Fr2WOCl5 (I4mm)

The starting structure is a guess, made by putting other elements into another crystal's structure, with its cell estimated from like compounds, by learned potentials and a fit to DFT's volumes.

We optimised the atoms and lattice with plane-wave r2SCAN in our DFT code, keeping the symmetry. For comparison we relaxed it with PBEsol (our DFT code), the machine-learned potential PET-MAD-S 1.6 and r2SCAN+rVV10 (our DFT code).

Computing times, on virtual CPUs of a shared AMD EPYC server
Method | k-points | One run
r2SCAN (our DFT code) | 6×6×6 | 1.8 min on 1 CPU
r2SCAN (VASP) | 6×6×6 | not given
PBEsol (our DFT code) | 6×6×6 | 73 s on 1 CPU
r2SCAN+rVV10 (our DFT code) | 6×6×6 | 57 s on 1 CPU
HSE06 (our DFT code) | 6×6×6 | 62 s on 12 CPUs
HISS (our DFT code) | 6×6×6 | 61 s on 12 CPUs
PET-MAD-S 1.6 | n/a | under 1 s on 1 CPU
One run is the wall time to compute the 9-atom cell from scratch, at fixed geometry with those k-points, plus any analysis of its bands, orbitals and charges, which differs between methods.

The density of states is a broadened average over interpolated bands, and can be 20% or more from the value at the Fermi level itself.

data_Fr2WOCl5
_symmetry_space_group_name_H-M 'I4mm'
_symmetry_Int_Tables_number 107
_cell_length_a 7.246
_cell_length_b 7.246
_cell_length_c 10.777
_cell_angle_alpha 90
_cell_angle_beta 90
_cell_angle_gamma 90
loop_
_atom_site_label
_atom_site_fract_x
_atom_site_fract_y
_atom_site_fract_z
O1 0 0 0.0717
Cl1 0 0 0.4689
Cl2 0.2325 0.2325 0.2496
W1 0 0 0.2297
Fr1 0 0.5 0.4997

Formation energy (eV/atom): r2SCAN gives −1.821, PBEsol gives −1.635, r2SCAN+rVV10 gives −1.877
Volume per atom (Å³): r2SCAN gives 31.44, PBEsol gives 30.01, PET-MAD-S 1.6 gives 29.83, r2SCAN+rVV10 gives 29.63
Bulk modulus (GPa): PBEsol gives 11
Density of states at E_F (states/eV per atom): r2SCAN gives 0.52, PBEsol gives 0.48, r2SCAN+rVV10 gives 0.48
Shear modulus (GPa): PBEsol gives 6
Debye temperature from elasticity (K): PBEsol gives 113

It has no band gap in r2SCAN, and the states at the Fermi level are mainly W d. It has none in HSE06 or HISS either.

At 0 K, PBEsol finds no imaginary vibration at the zone centre, though PET-MAD-S 1.6 finds a vibration that is very soft or unstable.